Relaxed surfaces of HOCd7S6Se2Zn2Cl (Cmc21)

Miller indices refer to the conventional cell with roughly a = 4.1 Å, b = 109.5 Å, c = 4.1 Å. A slab's termination, or an adsorbate's site, needn't be the most stable one. Unless it was free, the lattice is the bulk crystal's, which may come from another functional.

A (010) slab (14 Cd, 2 Cl, 2 H, 2 O, 12 S, 4 Se and 4 Zn atoms), relaxed in r2SCAN+rVV10:
40
Lattice="3.9884 0 0 0 4.0677 0 0 0 67.7248" pbc="T T F"
Cl 0 2.031 6.854
Cd 0 4.065 8.307
Se 1.994 4.065 9.983
Cd 1.994 2.032 11.623
S 0 2.032 13.171
Zn 0 4.066 14.385
S 1.994 4.066 15.632
Cd 1.994 2.032 17.132
S 0 2.032 18.673
Cd 0 4.066 20.171
S 1.994 4.066 21.716
Zn 1.994 2.032 22.927
S 0 2.033 24.175
Cd 0 4.067 25.679
Se 1.994 4.065 27.362
Cd 1.994 2.031 29.003
S 0 2.046 30.539
Cd 0 0.021 32.009
O 1.994 0.027 33.001
H 1.994 3.328 33.636
H 1.994 1.294 34.089
O 1.994 2.061 34.724
Cd 0 2.055 35.716
S 0 0.012 37.185
Cd 1.994 4.064 38.721
Se 1.994 2.031 40.363
Cd 0 2.033 42.046
S 0 4.067 43.55
Zn 1.994 4.066 44.798
S 1.994 2.032 46.009
Cd 0 2.032 47.554
S 0 4.066 49.051
Cd 1.994 4.066 50.593
S 1.994 2.032 52.093
Zn 0 2.032 53.34
S 0 4.066 54.553
Cd 1.994 4.065 56.102
Se 1.994 2.032 57.742
Cd 0 2.031 59.418
Cl 0 4.065 60.871

A (010) slab (28 Cd, 4 Cl, 4 H, 4 O, 24 S, 8 Se and 8 Zn atoms), relaxed in r2SCAN+rVV10 with the first 44 atoms held:
80
Lattice="3.9884 0 0 0 4.0677 0 0 0 123.1521" pbc="T T F"
O 1.994 0.022 32.992
H 1.994 3.333 33.627
H 1.994 1.299 34.098
O 1.994 2.056 34.733
Cd 0 2.053 35.731
S 0 0.011 37.184
Cd 1.994 4.066 38.701
Se 1.994 2.033 40.315
Cd 0 2.035 41.974
S 0 0 43.45
Zn 1.994 4.067 44.694
S 1.994 2.033 45.899
Cd 0 2.032 47.417
S 0 4.066 48.889
Cd 1.994 4.065 50.404
S 1.994 2.031 51.878
Zn 0 2.031 53.12
S 0 4.065 54.328
Cd 1.994 4.065 55.849
Se 1.994 2.031 57.464
Cd 0 2.03 59.119
Cl 0 4.064 60.535
Cl 1.994 2.03 62.617
Cd 1.994 4.064 64.033
Se 0 4.065 65.688
Cd 0 2.031 67.303
S 1.994 2.031 68.824
Zn 1.994 4.065 70.032
S 0 4.065 71.274
Cd 0 2.032 72.748
S 1.994 2.032 74.264
Cd 1.994 4.066 75.735
S 0 4.067 77.253
Zn 0 2.033 78.458
S 1.994 2.034 79.702
Cd 1.994 0.001 81.178
Se 0 4.067 82.837
Cd 0 2.032 84.451
S 1.994 2.045 85.969
Cd 1.994 0.019 87.421
O 0 0.022 88.419
H 0 3.333 89.054
H 0 1.299 89.525
O 0 2.056 90.16
Cl 0 2.02 6.842
Cd 0 4.054 8.296
Se 1.994 4.055 9.972
Cd 1.994 2.021 11.612
S 0 2.022 13.161
Zn 0 4.056 14.373
S 1.994 4.056 15.62
Cd 1.994 2.022 17.12
S 0 2.023 18.661
Cd 0 4.057 20.159
S 1.994 4.058 21.704
Zn 1.994 2.025 22.914
S 0 2.026 24.162
Cd 0 4.06 25.666
Se 1.994 4.059 27.349
Cd 1.994 2.024 28.991
S 0 2.04 30.527
Cd 0 0.016 31.998
Cd 1.994 2.05 91.154
S 1.994 0.006 92.625
Cd 0 4.058 94.161
Se 0 2.025 95.803
Cd 1.994 2.026 97.486
S 1.994 4.059 98.99
Zn 0 4.058 100.238
S 0 2.024 101.448
Cd 1.994 2.023 102.993
S 1.994 4.057 104.491
Cd 0 4.056 106.032
S 0 2.022 107.532
Zn 1.994 2.022 108.779
S 1.994 4.056 109.991
Cd 0 4.055 111.54
Se 0 2.021 113.18
Cd 1.994 2.02 114.856
Cl 1.994 4.054 116.31
